Relaxed surfaces of Ti6ON (P-31c)

Miller indices refer to the conventional cell with roughly a = 5.2 Å, c = 9.5 Å. A slab's termination, or an adsorbate's site, needn't be the most stable one. Unless it was free, the lattice is the bulk crystal's, which may come from another functional.

A (20-21) slab (10 N, 10 O and 60 Ti atoms), relaxed in r2SCAN:
80
Lattice="5.1503 0 0 2.5752 19.4576 0 0 0 26.7738" pbc="T T F"
Ti 3.488 2.842 7.527
Ti 1.631 5.111 8.041
Ti 4.17 0.221 8.333
O 5.193 6.242 8.293
N 2.553 1.322 8.459
Ti 3.609 7.338 8.554
Ti 0.872 2.452 8.829
Ti 1.552 9.745 9.106
Ti 4.299 4.711 9.323
Ti 6.032 17.049 9.252
N 2.636 5.932 9.604
Ti 3.652 11.881 9.582
Ti 4.331 19.253 9.597
Ti 0.983 7.183 9.852
O 5.139 0.951 9.952
Ti 6.726 14.232 10.089
O 5.116 15.5 10.159
Ti 3.434 2.174 10.267
Ti 4.285 9.28 10.506
Ti 3.377 16.586 10.526
N 2.597 10.514 10.645
Ti 1.773 4.395 10.772
Ti 6.033 11.676 11.038
Ti 6.924 18.871 11.107
Ti 4.19 13.909 11.294
Ti 3.431 6.75 11.381
Ti 0.8 1.804 11.675
N 2.507 15.087 11.655
Ti 1.732 9.002 11.859
Ti 5.986 16.317 11.958
O 5.163 10.153 12.198
Ti 4.287 4.008 12.277
Ti 3.452 11.349 12.39
O 2.588 5.224 12.523
Ti 4.253 18.504 12.527
N 5.148 0.256 12.826
Ti 0.877 6.413 12.839
Ti 6.846 13.592 12.876
Ti 3.466 1.452 13.163
Ti 4.375 8.635 13.395
Ti 3.35 15.951 13.379
Ti 1.685 3.676 13.611
N 5.152 4.872 13.947
Ti 6.03 10.993 13.898
Ti 6.848 18.173 13.935
Ti 3.472 6.081 14.247
O 5.138 19.361 14.25
Ti 4.274 13.236 14.384
Ti 0.863 1.12 14.496
O 2.563 14.432 14.576
Ti 1.74 8.268 14.816
Ti 5.993 15.583 14.914
Ti 4.35 3.323 15.099
N 5.218 9.499 15.119
Ti 4.294 17.836 15.393
Ti 3.536 10.676 15.479
Ti 0.802 5.714 15.667
Ti 6.843 12.909 15.736
Ti 3.377 0.732 16.002
N 5.129 14.071 16.129
Ti 4.349 7.999 16.248
Ti 3.44 15.305 16.268
Ti 1.716 2.953 16.506
O 2.61 9.085 16.614
Ti 6.15 10.353 16.685
O 5.162 4.177 16.822
Ti 6.742 17.402 16.922
Ti 3.395 5.332 17.176
Ti 4.073 12.704 17.192
N 5.089 18.653 17.17
Ti 0.851 0.417 17.45
Ti 1.694 7.536 17.522
Ti 6.173 14.84 17.667
Ti 4.278 2.676 17.945
Ti 4.117 17.247 18.22
N 2.597 3.806 18.315
Ti 0.98 4.907 18.441
O 2.533 18.344 18.48
Ti 3.519 0.017 18.733
Ti 1.663 2.286 19.247

A (2-1-12) slab (10 N, 10 O and 60 Ti atoms), relaxed in r2SCAN:
80
Lattice="8.9206 0 0 0 10.7797 0 0 0 26.0111" pbc="T T F"
O 1.356 4.924 7.442
N 4.428 4.896 7.599
Ti 1.285 3.174 8.186
Ti 2.881 5.747 8.35
Ti 2.982 8.639 8.314
Ti 0.009 8.597 8.358
Ti 5.913 8.569 8.426
Ti 7.422 3.1 8.458
Ti 4.254 3.209 8.459
Ti 8.891 5.635 8.616
Ti 5.831 5.646 8.663
Ti 4.416 0.236 8.761
Ti 7.509 0.261 8.786
Ti 1.465 0.234 8.873
O 5.894 3.795 9.626
N 8.915 3.794 9.609
N 4.458 9.157 9.646
O 7.415 9.162 9.643
Ti 0.01 1.913 10.535
Ti 5.887 1.869 10.515
Ti 1.441 7.269 10.483
Ti 4.367 7.253 10.453
Ti 7.455 7.278 10.514
Ti 2.993 1.874 10.595
Ti 1.502 4.456 10.89
Ti 7.442 4.482 10.893
Ti 5.928 9.829 10.95
Ti 4.493 4.434 11.039
Ti 3.027 9.821 10.964
Ti 8.853 9.809 11.004
N 4.474 2.54 11.908
O 1.484 2.577 11.87
N 0 7.917 11.882
O 2.944 7.924 11.866
Ti 7.45 0.63 12.839
Ti 1.435 0.652 12.754
Ti 4.497 0.664 12.786
Ti 5.941 6.017 12.834
Ti 8.879 6.038 12.754
Ti 2.983 6.051 12.782
Ti 2.98 3.238 13.177
Ti 5.937 3.205 13.23
Ti 1.47 8.625 13.172
Ti 4.423 8.592 13.225
Ti 0.042 3.218 13.257
Ti 7.485 8.604 13.257
N 0 1.339 14.129
O 5.976 1.331 14.145
N 4.447 6.716 14.103
O 7.436 6.679 14.141
Ti 4.427 4.822 14.972
Ti 0.068 10.227 15.007
Ti 5.894 10.215 15.047
Ti 1.478 4.773 15.118
Ti 7.418 4.8 15.121
Ti 2.993 10.206 15.062
Ti 5.927 7.382 15.416
Ti 1.465 1.977 15.497
Ti 7.48 1.986 15.528
Ti 8.911 7.342 15.477
Ti 3.034 7.386 15.497
Ti 4.554 2.002 15.558
O 1.506 0.094 16.368
N 4.463 0.098 16.365
N 0.005 5.461 16.402
O 3.027 5.461 16.385
Ti 7.455 9.022 17.138
Ti 1.411 8.995 17.225
Ti 3.089 3.61 17.348
Ti 4.504 9.02 17.251
Ti 0.03 3.62 17.395
Ti 3.008 0.687 17.585
Ti 4.667 6.047 17.552
Ti 1.498 6.155 17.554
Ti 5.938 0.616 17.698
Ti 8.912 0.659 17.653
Ti 6.04 3.509 17.661
Ti 7.636 6.082 17.825
N 4.492 4.36 18.412
O 7.565 4.332 18.569

A (2-1-13) slab (12 N, 12 O and 72 Ti atoms), relaxed in r2SCAN with the first 37 atoms held:
96
Lattice="8.9206 0 0 4.4603 12.2213 0 0 0 26.2573" pbc="T T F"
O 1.487 3.875 10.926
N 4.46 3.875 10.926
Ti 5.935 11.242 11.341
Ti 8.889 11.195 11.399
Ti 11.937 11.207 11.383
Ti 1.444 1.84 11.466
Ti 7.445 1.806 11.508
Ti 4.492 1.853 11.45
N 8.921 9.172 11.923
O 11.894 9.172 11.923
Ti 2.985 4.317 12.338
Ti 5.904 4.283 12.381
Ti 8.952 4.27 12.396
Ti 8.889 7.15 12.448
Ti 3.017 7.137 12.464
Ti 5.935 7.102 12.506
O 5.947 2.248 12.921
N 8.921 2.248 12.921
Ti 10.396 9.614 13.336
Ti 8.952 0.225 13.446
Ti 4.429 9.567 13.394
Ti 7.477 9.58 13.378
Ti 2.985 0.178 13.504
Ti 5.904 0.212 13.461
N 4.46 7.544 13.919
O 7.434 7.544 13.919
Ti 7.445 2.69 14.334
Ti 4.492 2.642 14.392
Ti 1.444 2.655 14.376
Ti 4.429 5.522 14.444
Ti 7.477 5.509 14.459
Ti 10.396 5.474 14.501
O 1.487 0.62 14.917
N 4.46 0.62 14.917
Ti 5.935 7.986 15.332
Ti 8.889 7.939 15.389
Ti 3.017 7.952 15.374
Ti 4.465 2.142 7.519
Ti 7.454 2.154 7.536
Ti 1.467 2.278 7.571
Ti 7.454 5.036 7.627
Ti 4.454 5.093 7.564
Ti 10.354 5.057 7.552
O 7.437 0.241 8
N 4.417 0.252 8.001
Ti 8.961 7.448 8.372
Ti 5.881 7.464 8.421
Ti 2.994 7.424 8.475
Ti 12 10.514 8.462
Ti 8.955 10.57 8.521
Ti 5.907 10.35 8.651
O 5.955 5.449 8.94
N 8.918 5.46 8.944
Ti 2.982 0.63 9.386
Ti 5.956 0.55 9.368
Ti 8.916 0.59 9.388
Ti 5.896 3.433 9.483
Ti 3.001 3.474 9.507
Ti 8.95 3.459 9.495
N 4.458 10.785 9.938
O 7.436 10.803 9.915
Ti 7.439 5.909 10.334
Ti 4.514 5.882 10.39
Ti 10.35 5.921 10.366
Ti 7.499 8.757 10.433
Ti 4.43 8.767 10.459
Ti 10.395 8.782 10.481
Ti 8.95 10.832 15.434
Ti 5.919 10.795 15.457
Ti 11.909 10.776 15.513
O 2.976 5.91 15.901
N 8.905 5.916 15.917
Ti 2.997 1.021 16.347
Ti 8.963 1.037 16.345
Ti 5.901 1.065 16.344
Ti 8.897 3.894 16.434
Ti 2.961 3.86 16.465
Ti 5.939 3.923 16.461
N 4.478 11.232 16.894
O 10.405 11.249 16.899
Ti 7.359 6.157 17.234
Ti 10.395 6.347 17.17
Ti 4.36 6.12 17.408
Ti 10.377 9.249 17.514
Ti 4.479 9.254 17.524
Ti 7.418 9.081 17.718
O 7.441 4.233 17.838
N 4.431 4.235 17.852
Ti 11.927 11.752 18.203
Ti 1.454 2.26 18.271
Ti 7.448 2.331 18.299
Ti 4.478 2.363 18.334
Ti 8.974 11.641 18.335
Ti 5.818 11.622 18.359
O 5.914 9.75 18.746
N 8.923 9.798 18.653

A (3-1-23) slab (14 N, 14 O and 84 Ti atoms), relaxed in r2SCAN:
112
Lattice="10.7797 0 0 -1.2304 13.5708 0 0 0 24.9634" pbc="T T F"
Ti 0.262 12.04 7.501
O 2.042 6.121 7.576
Ti 2.71 13.43 7.586
Ti 5.591 10.584 7.759
N 7.327 4.758 7.919
Ti 8.192 12.014 7.88
Ti 0.194 9.055 8.067
Ti 2.71 10.663 8.097
Ti 5.631 7.704 8.241
N 2.1 0.18 8.332
Ti 0.27 6.113 8.278
Ti 8.098 9.263 8.304
Ti 2.766 7.69 8.439
Ti 5.584 4.614 8.541
O 6.324 12.296 8.586
Ti 8.149 6.278 8.715
Ti 0.2 3.366 8.947
Ti 2.665 4.809 8.902
O 0.848 10.793 8.963
Ti 8.074 3.394 9.134
Ti 0.249 0.277 9.245
Ti 5.478 1.802 9.173
N 6.234 9.377 9.19
Ti 2.712 1.84 9.411
Ti 4.392 12.485 9.474
Ti 8.084 0.402 9.675
Ti 9.748 10.919 9.844
N 0.854 5 9.89
Ti 1.548 12.501 9.985
O 6.236 3.513 10.116
Ti 4.346 9.476 10.053
Ti 6.908 11.043 10.232
O 0.845 2.021 10.321
Ti 9.745 8.077 10.342
Ti 4.346 6.56 10.528
Ti 1.497 9.606 10.519
N 6.236 0.556 10.596
Ti 9.72 5.134 10.741
Ti 6.893 8.169 10.729
Ti 4.337 3.686 11.049
Ti 1.534 6.614 10.982
Ti 9.74 2.128 11.237
Ti 6.882 5.151 11.256
Ti 1.551 3.718 11.382
N -0.381 9.732 11.418
Ti 4.346 0.698 11.503
Ti 6.942 2.243 11.606
O 5.009 8.246 11.648
Ti 8.475 12.862 11.78
Ti 1.492 0.843 11.934
O -0.379 6.79 11.876
Ti 3.107 11.365 12.046
N 5.004 5.347 12.124
Ti 8.512 9.927 12.249
Ti 5.673 12.968 12.181
Ti 3.111 8.464 12.491
Ti 0.286 11.391 12.472
Ti 5.665 9.928 12.715
N 10.404 0.936 12.84
Ti 8.505 6.886 12.783
Ti 0.29 8.489 12.918
Ti 3.136 5.44 13.03
O 3.777 13.065 13.088
Ti 5.702 6.993 13.183
O 9.168 11.608 13.315
Ti 8.466 4.041 13.358
Ti 0.282 5.585 13.46
N 3.779 10.122 13.546
Ti 3.076 2.565 13.581
Ti 8.526 1.133 13.707
Ti 5.667 4.156 13.727
Ti 0.291 2.597 13.915
Ti 1.864 13.24 13.981
Ti 5.687 1.149 14.222
Ti 7.285 11.685 14.234
N 9.172 5.727 14.367
Ti 1.9 10.248 14.445
Ti -0.949 13.294 14.435
O 3.783 4.262 14.642
Ti 4.432 11.778 14.621
Ti 7.269 8.812 14.732
O 9.172 2.771 14.848
Ti 9.831 10.378 14.91
Ti 1.849 7.354 14.979
N 3.774 1.283 15.074
Ti 4.43 8.935 15.12
Ti 7.323 5.882 15.288
Ti 9.786 7.37 15.49
Ti 1.916 4.444 15.552
Ti 4.379 6.006 15.718
Ti 7.334 2.889 15.83
Ti 9.929 4.481 15.791
N 7.943 10.477 15.773
Ti 4.428 2.918 16.016
O 2.55 9.061 16.001
Ti 1.963 1.475 16.062
Ti 7.258 0.005 16.249
Ti 9.824 1.669 16.422
O 7.853 7.558 16.378
Ti 0.632 12.165 16.524
N 2.527 6.103 16.631
Ti 4.358 0.17 16.686
Ti 6.08 10.591 16.659
Ti 8.546 12.15 16.722
Ti 0.688 9.192 16.866
Ti 3.204 10.799 16.897
N 8.081 1.525 17.045
Ti 5.985 7.841 17.084
Ti 8.586 9.271 17.205
O 2.586 0.162 17.388
Ti 0.688 6.425 17.377
Ti 3.135 7.815 17.462

A (11-24) slab (12 N, 12 O and 72 Ti atoms), relaxed in r2SCAN:
96
Lattice="8.9206 0 0 0 13.9921 0 0 0 24.1298" pbc="T T F"
Ti 7.581 3.173 7.54
Ti 1.34 10.169 7.54
O 3.002 1.622 7.577
N 8.918 1.616 7.596
Ti 4.378 3.245 7.559
N 0.003 8.612 7.596
O 5.918 8.618 7.577
Ti 4.543 10.241 7.559
Ti 1.454 3.095 7.688
Ti 7.467 10.091 7.688
Ti 4.438 0.162 8.039
Ti 1.477 0.264 7.996
Ti 4.482 7.158 8.039
Ti 7.443 7.26 7.996
Ti 7.474 0.214 8.051
Ti 1.447 7.21 8.051
Ti 5.933 5.008 9.137
Ti 2.988 12.004 9.137
Ti 3.068 4.995 9.158
Ti 8.844 5.025 9.178
Ti 0.077 12.021 9.178
Ti 5.852 11.991 9.158
N 4.479 3.503 9.498
O 7.418 3.531 9.512
O 1.502 10.527 9.512
N 4.442 10.499 9.498
Ti 3.029 2.011 9.75
Ti 5.892 9.007 9.75
Ti 8.877 2.025 9.761
Ti 5.948 2.067 9.751
Ti 0.044 9.021 9.761
Ti 2.972 9.063 9.751
Ti 1.48 6.843 10.836
Ti 7.44 13.839 10.836
Ti 4.419 6.893 10.882
Ti 7.482 6.871 10.873
Ti 1.439 13.867 10.873
Ti 4.502 13.889 10.882
N 0.017 5.404 11.212
O 2.963 5.397 11.208
O 5.958 12.393 11.208
N 8.903 12.4 11.212
Ti 4.416 3.899 11.488
Ti 7.484 3.925 11.516
Ti 1.479 3.96 11.535
Ti 1.437 10.921 11.516
Ti 4.505 10.895 11.488
Ti 7.442 10.956 11.535
Ti 2.982 1.727 12.595
Ti 0.045 1.788 12.642
Ti 5.897 1.762 12.614
Ti 5.939 8.723 12.595
Ti 3.023 8.758 12.614
Ti 8.876 8.785 12.642
O 1.498 0.291 12.922
N 4.443 0.283 12.918
N 4.478 7.279 12.918
O 7.423 7.287 12.922
Ti 8.879 5.79 13.248
Ti 0.041 12.786 13.248
Ti 3.021 5.813 13.256
Ti 5.941 5.84 13.293
Ti 2.98 12.836 13.293
Ti 5.899 12.809 13.256
Ti 7.432 3.62 14.379
Ti 1.432 3.676 14.38
Ti 4.504 3.663 14.369
Ti 1.488 10.616 14.379
Ti 4.416 10.659 14.369
Ti 7.489 10.673 14.38
O 5.962 2.156 14.618
N 8.902 2.184 14.632
N 0.019 9.18 14.632
O 2.958 9.153 14.618
Ti 1.392 0.692 14.971
Ti 4.537 0.662 14.952
Ti 7.448 0.679 14.993
Ti 1.472 7.675 14.993
Ti 4.384 7.658 14.952
Ti 7.529 7.688 14.971
Ti 2.983 5.424 16.134
Ti 0.022 5.525 16.091
Ti 5.907 5.473 16.078
Ti 5.938 12.42 16.134
Ti 3.013 12.469 16.078
Ti 8.899 12.521 16.091
Ti 3.007 2.593 16.442
Ti 5.914 9.589 16.442
N 4.463 4.072 16.534
N 4.458 11.068 16.534
Ti 0.082 2.442 16.571
Ti 5.8 2.514 16.59
O 1.458 4.065 16.553
Ti 8.838 9.438 16.571
Ti 3.12 9.51 16.59
O 7.463 11.061 16.553

A (11-22) slab with F added as an adsorbate (1 F, 8 N, 8 O and 48 Ti atoms), relaxed in r2SCAN with the first 32 atoms held:
65
Lattice="8.9206 0 0 0 10.7797 0 0 0 21.8698" pbc="T T F"
Ti 4.468 0.569 6.242
Ti 7.477 0.593 6.206
Ti 1.468 0.681 6.221
N 0.003 2.076 6.178
O 2.988 2.074 6.163
Ti 5.904 5.983 6.206
Ti 8.913 5.959 6.242
Ti 2.992 6.071 6.221
O 1.473 7.464 6.163
N 4.457 7.466 6.178
Ti 4.391 3.539 6.533
Ti 7.537 3.524 6.509
Ti 0.069 8.929 6.533
Ti 5.844 8.914 6.509
Ti 1.454 3.52 6.555
Ti 3.006 8.909 6.555
Ti 3.011 1.795 8.375
Ti 5.941 1.849 8.409
Ti 8.897 1.815 8.381
Ti 1.449 7.185 8.375
Ti 4.484 7.204 8.381
Ti 7.44 7.238 8.409
N 4.46 3.313 8.542
N 0 8.703 8.542
O 7.434 3.316 8.565
O 5.947 8.706 8.565
Ti 3.025 4.802 8.726
Ti 5.94 4.79 8.667
Ti 1.436 10.192 8.726
Ti 7.441 10.18 8.667
Ti 8.873 4.817 8.771
Ti 4.508 10.207 8.771
Ti 4.409 3.033 10.596
Ti 7.484 3.051 10.64
Ti 0.054 8.419 10.605
Ti 5.893 8.441 10.637
Ti 1.48 3.061 10.697
Ti 2.981 8.448 10.72
N 0 4.535 10.827
O 2.972 4.533 10.805
O 1.486 9.93 10.814
N 4.449 9.924 10.82
Ti 0.019 0.648 10.976
Ti 2.972 0.607 10.968
Ti 5.898 0.671 10.994
Ti 1.481 5.999 10.98
Ti 4.437 6.034 10.987
Ti 7.47 6.055 10.992
Ti 7.453 9.714 12.747
Ti 5.913 4.336 12.801
Ti 8.845 4.297 12.832
Ti 4.589 9.694 12.816
Ti 3.083 4.309 12.857
Ti 1.346 9.698 12.855
Ti 7.458 1.778 13.147
Ti 4.458 1.895 13.128
Ti 5.926 7.186 13.147
N 0 0.378 13.16
O 5.943 0.395 13.202
Ti 1.454 1.849 13.155
N 4.462 5.779 13.178
O 7.445 5.789 13.189
Ti 3.039 7.224 13.189
Ti 8.894 7.247 13.163
F 1.506 8.077 14.226

A (11-22) slab with N added as an adsorbate (9 N, 8 O and 48 Ti atoms), relaxed in RPBE with the first 32 atoms held:
65
Lattice="9.027 0 0 0 10.8995 0 0 0 21.9618" pbc="T T F"
O 3.026 2.1 6.141
O 1.488 7.549 6.141
Ti 7.571 0.612 6.217
Ti 1.483 0.7 6.232
N 0.002 2.103 6.166
Ti 3.03 6.15 6.232
Ti 5.969 6.062 6.217
N 4.511 7.552 6.166
Ti 4.524 0.582 6.258
Ti 9.017 6.032 6.258
Ti 4.44 3.578 6.549
Ti 7.635 3.561 6.521
Ti 0.074 9.028 6.549
Ti 5.905 9.01 6.521
Ti 1.467 3.549 6.566
Ti 3.047 8.999 6.566
Ti 3.046 1.824 8.405
Ti 9.005 1.837 8.405
Ti 6.005 1.873 8.428
Ti 1.468 7.274 8.405
Ti 4.536 7.287 8.405
Ti 7.535 7.322 8.428
N 4.513 3.353 8.577
O 7.524 3.356 8.596
N 0.001 8.803 8.577
O 6.016 8.806 8.596
Ti 6.006 4.846 8.701
Ti 7.535 10.296 8.701
Ti 3.061 4.853 8.762
Ti 8.982 4.871 8.812
Ti 1.453 10.302 8.762
Ti 4.558 10.321 8.812
Ti 4.472 3.071 10.654
Ti 7.568 3.101 10.7
Ti 0.043 8.519 10.658
Ti 3.029 8.518 10.748
Ti 5.967 8.542 10.714
Ti 1.49 3.1 10.777
N 0.001 4.585 10.884
O 3.01 4.58 10.872
O 1.506 10.037 10.864
N 4.508 10.041 10.887
Ti 3.015 0.616 11.034
Ti 0.007 0.666 11.043
Ti 5.99 0.672 11.04
Ti 1.496 6.058 11.033
Ti 4.504 6.085 11.05
Ti 7.569 6.117 11.061
Ti 3.117 4.392 12.949
Ti 5.994 4.419 12.897
Ti 8.951 4.387 12.915
Ti 1.48 9.895 12.929
Ti 4.516 9.902 12.916
Ti 7.555 9.861 12.915
Ti 4.474 1.836 13.214
Ti 7.551 1.808 13.214
Ti 5.994 7.237 13.228
Ti 0.019 7.348 13.201
Ti 3.059 7.318 13.224
N 0.003 0.392 13.282
N 3.001 0.399 13.252
O 6.018 0.41 13.315
Ti 1.498 1.791 13.266
N 4.521 5.84 13.288
O 7.542 5.856 13.328

A (11-22) slab with CO added as an adsorbate (1 C, 8 N, 9 O and 48 Ti atoms), relaxed in RPBE with the first 32 atoms held:
66
Lattice="9.027 0 0 0 10.8995 0 0 0 21.9618" pbc="T T F"
O 3.026 2.1 6.141
O 1.488 7.549 6.141
Ti 7.571 0.612 6.217
Ti 1.483 0.7 6.232
N 0.002 2.103 6.166
Ti 3.03 6.15 6.232
Ti 5.969 6.062 6.217
N 4.511 7.552 6.166
Ti 4.524 0.582 6.258
Ti 9.017 6.032 6.258
Ti 4.44 3.578 6.549
Ti 7.635 3.561 6.521
Ti 0.074 9.028 6.549
Ti 5.905 9.01 6.521
Ti 1.467 3.549 6.566
Ti 3.047 8.999 6.566
Ti 3.046 1.824 8.405
Ti 9.005 1.837 8.405
Ti 6.005 1.873 8.428
Ti 1.468 7.274 8.405
Ti 4.536 7.287 8.405
Ti 7.535 7.322 8.428
N 4.513 3.353 8.577
O 7.524 3.356 8.596
N 0.001 8.803 8.577
O 6.016 8.806 8.596
Ti 6.006 4.846 8.701
Ti 7.535 10.296 8.701
Ti 3.061 4.853 8.762
Ti 8.982 4.871 8.812
Ti 1.453 10.302 8.762
Ti 4.558 10.321 8.812
Ti 4.465 3.07 10.663
Ti 7.578 3.088 10.704
Ti 0.042 8.52 10.654
Ti 5.975 8.55 10.695
Ti 1.489 3.08 10.758
Ti 3.028 8.549 10.781
N 0.004 4.591 10.876
O 3.012 4.595 10.889
O 1.501 10.031 10.868
N 4.519 10.037 10.88
Ti 3.018 0.615 11.042
Ti 4.512 6.113 11.038
Ti 7.554 6.128 11.032
Ti 0.009 0.638 11.053
Ti 5.978 0.667 11.057
Ti 1.502 6.061 11.052
Ti 6.006 4.4 12.847
Ti 8.983 4.42 12.899
Ti 1.395 9.847 12.935
Ti 4.597 9.831 12.907
Ti 7.543 9.867 12.907
Ti 3.035 4.371 12.996
Ti 7.55 1.785 13.228
N 4.515 5.809 13.249
Ti 0.018 7.28 13.234
Ti 5.982 7.252 13.201
O 6.005 0.403 13.324
N 9.02 0.384 13.288
Ti 1.472 1.871 13.278
Ti 4.497 1.883 13.261
C 1.512 5.821 13.261
O 7.512 5.853 13.282
Ti 3.035 7.232 13.293
O 3.004 2.691 14.149

A (11-22) slab with CO added as an adsorbate (1 C, 8 N, 9 O and 48 Ti atoms), relaxed in RPBE with the first 32 atoms held:
66
Lattice="9.027 0 0 0 10.8995 0 0 0 21.9618" pbc="T T F"
O 3.026 2.1 6.141
O 1.488 7.549 6.141
Ti 7.571 0.612 6.217
Ti 1.483 0.7 6.232
N 0.002 2.103 6.166
Ti 3.03 6.15 6.232
Ti 5.969 6.062 6.217
N 4.511 7.552 6.166
Ti 4.524 0.582 6.258
Ti 9.017 6.032 6.258
Ti 4.44 3.578 6.549
Ti 7.635 3.561 6.521
Ti 0.074 9.028 6.549
Ti 5.905 9.01 6.521
Ti 1.467 3.549 6.566
Ti 3.047 8.999 6.566
Ti 3.046 1.824 8.405
Ti 9.005 1.837 8.405
Ti 6.005 1.873 8.428
Ti 1.468 7.274 8.405
Ti 4.536 7.287 8.405
Ti 7.535 7.322 8.428
N 4.513 3.353 8.577
O 7.524 3.356 8.596
N 0.001 8.803 8.577
O 6.016 8.806 8.596
Ti 6.006 4.846 8.701
Ti 7.535 10.296 8.701
Ti 3.061 4.853 8.762
Ti 8.982 4.871 8.812
Ti 1.453 10.302 8.762
Ti 4.558 10.321 8.812
Ti 0.034 8.504 10.64
Ti 1.493 3.082 10.713
Ti 4.472 3.073 10.654
Ti 7.602 3.087 10.716
Ti 3.012 8.548 10.737
Ti 5.956 8.549 10.695
N 0.029 4.581 10.918
O 3.03 4.609 10.862
O 1.481 10.023 10.856
N 4.49 10.043 10.88
Ti 2.987 0.618 11.037
Ti 8.995 0.621 11.039
Ti 1.505 6.07 11.034
Ti 4.534 6.118 11.029
Ti 5.933 0.681 11.072
Ti 7.587 6.112 11.064
Ti 6.037 4.406 12.886
Ti 3.18 4.453 12.912
Ti 1.354 9.783 12.92
Ti 4.546 9.82 12.904
Ti 7.51 9.815 12.883
Ti 0.008 4.378 13.002
Ti 1.383 1.712 13.245
Ti 7.47 1.762 13.228
Ti 6.034 7.262 13.22
Ti 0.028 7.358 13.201
Ti 3.092 7.351 13.228
N 8.941 0.325 13.301
O 5.919 0.433 13.305
Ti 4.386 1.937 13.258
N 4.568 5.877 13.255
O 7.562 5.854 13.326
C 1.585 3.629 13.989
O 2.739 2.877 14.312
